Relaxed structures from a DFT study of the aqueous cleavage of the Ga-P bond of Ga(OH)2(H2O)-PH2 (a cluster model of GaP) by acid hydrolysis with H3O⁺; 2 further explicit waters, hydrolysis

They can include metastable forms and fragments. Learned potentials proposed many of the starting structures.

The reactants' complex (1 Ga, 13 H, 6 O and 1 P atoms, charge +1, singlet), relaxed in B3LYP-D4 in a continuum of water:
21
pbc="F F F"
O 1.847 0.699 0.131
Ga 0.546 0.573 -1.33
O 0.147 -1.349 -1.107
O 0.971 0.255 2.49
P 1.451 1.078 -3.404
O -1.489 -2.041 0.739
O -0.841 1.488 -0.523
O -1.622 0.442 1.775
H 2.665 0.191 0.003
H 1.516 0.522 1.093
H 1.249 0.942 3.116
H -0.01 0.361 2.392
H 0.233 0.787 -4.08
H 1.984 -0.228 -3.578
H -1.638 -1.196 1.236
H -1.076 -2.649 1.373
H -0.508 -1.642 -0.368
H -1.526 1.749 -1.156
H -0.107 -1.807 -1.926
H -1.437 0.917 0.913
H -2.353 0.905 2.21

The products' complex (1 Ga, 13 H, 6 O and 1 P atoms, charge +1, singlet), relaxed in B3LYP-D4 in a continuum of water:
21
pbc="F F F"
O -0.102 -0.206 -1.795
Ga -1.295 0.903 -0.739
O -0.835 2.644 -0.961
O -2.913 0.125 -1.002
P -0.72 -2.696 1.244
O -0.661 0.563 1.067
O 2.307 0.004 -1.005
O 1.814 1.413 1.333
H -0.339 -1.148 -1.834
H -1.221 3.03 -1.762
H -3.639 0.669 -0.66
H 0.891 -0.142 -1.513
H -1.826 -3.454 1.7
H -0.658 -3.266 -0.051
H -0.662 -0.406 1.285
H 0.275 0.9 1.238
H 0.282 -3.512 1.824
H 2.251 0.548 -0.184
H 2.862 0.511 -1.619
H 2.287 1.141 2.137
H 1.902 2.38 1.295

An intermediate (1 Ga, 13 H, 6 O and 1 P atoms, charge +1, singlet), relaxed in B3LYP-D4 in a continuum of water:
21
pbc="F F F"
O -0.915 1.744 -1.351
Ga 0.522 0.657 -1.002
O 2.085 1.095 -1.833
O 0.712 0.81 0.908
P -0.088 -1.663 -1.291
O -3.047 0.705 -0.032
O 2.787 -0.501 1.828
O -1.465 0.051 2.062
H -1.052 1.88 -2.302
H 2.74 0.384 -1.77
H -0.12 0.52 1.427
H 1.507 0.309 1.276
H -0.4 -2.028 -2.61
H 0.902 -2.581 -0.906
H -2.128 0.264 1.351
H -3.364 -0.072 -0.516
H -2.325 1.087 -0.596
H 3.006 -1.252 1.252
H 3.586 0.051 1.827
H -1.218 -2.046 -0.552
H -1.723 0.587 2.829
